Relaxed structures: Pm-3m NiAl(110) on I4/mmm Bi2O2Se(103)

6 cells of NiAl(110) on 2 of Bi2O2Se(103), with [1-10] along [010]; the film is strained by −1.5% and −3.9% in the plane and +1.2% along its normal. The learned potential PET-MAD placed the film on the substrate, for up to three pairs of terminations. DFT then relaxed up to 6 Å on each side of the interface, with the rest of the substrate held and the rest of the film rigid, and the same atoms of each slab alone.

The strained slab of Pm-3m NiAl(110) alone (36 Al and 36 Ni atoms), relaxed in r2SCAN+rVV10:
72
Lattice="3.8845 0 0 0 16.8887 0 0 0 24" pbc="T T F"
Al 2.074 0.414 6.731
Al 2.074 3.228 6.732
Al 2.074 6.043 6.731
Al 2.074 8.858 6.732
Al 2.074 11.673 6.731
Al 2.074 14.488 6.731
Ni 0.131 1.821 6.994
Ni 0.131 4.636 6.994
Ni 0.131 7.451 6.994
Ni 0.131 10.266 6.994
Ni 0.131 13.08 6.994
Ni 0.131 15.895 6.994
Al 0.132 0.414 8.913
Ni 2.074 1.821 8.928
Al 0.132 3.228 8.913
Ni 2.074 4.636 8.928
Al 0.132 6.043 8.913
Ni 2.074 7.451 8.928
Al 0.132 8.858 8.913
Ni 2.074 10.265 8.928
Al 0.132 11.673 8.913
Ni 2.074 13.08 8.928
Al 0.132 14.488 8.913
Ni 2.074 15.895 8.928
Ni 0.132 1.821 10.939
Ni 0.132 4.636 10.938
Ni 0.132 7.451 10.939
Ni 0.132 10.265 10.939
Ni 0.132 13.08 10.939
Ni 0.132 15.895 10.939
Al 2.074 0.414 10.969
Al 2.074 3.228 10.969
Al 2.074 6.043 10.969
Al 2.074 8.858 10.969
Al 2.074 11.673 10.969
Al 2.074 14.488 10.969
Al 0.132 0.414 13.013
Ni 2.075 1.821 13.02
Al 0.132 3.229 13.013
Ni 2.075 4.636 13.02
Al 0.132 6.043 13.013
Ni 2.075 7.45 13.02
Al 0.132 8.858 13.013
Ni 2.075 10.265 13.02
Al 0.132 11.673 13.013
Ni 2.075 13.08 13.02
Al 0.132 14.488 13.013
Ni 2.075 15.895 13.02
Ni 0.132 1.821 15.014
Ni 0.132 4.635 15.014
Ni 0.132 7.45 15.014
Ni 0.132 10.265 15.014
Ni 0.132 13.08 15.014
Ni 0.132 15.895 15.014
Al 2.074 0.414 15.061
Al 2.074 3.229 15.061
Al 2.074 6.044 15.061
Al 2.074 8.858 15.061
Al 2.074 11.673 15.061
Al 2.074 14.488 15.061
Ni 2.072 1.821 17.001
Ni 2.072 4.636 17.001
Ni 2.072 7.451 17.001
Ni 2.072 10.266 17.001
Ni 2.072 13.081 17.001
Ni 2.072 15.895 17.001
Al 0.13 0.415 17.188
Al 0.13 3.23 17.188
Al 0.13 6.045 17.188
Al 0.13 8.859 17.188
Al 0.13 11.674 17.188
Al 0.13 14.489 17.188
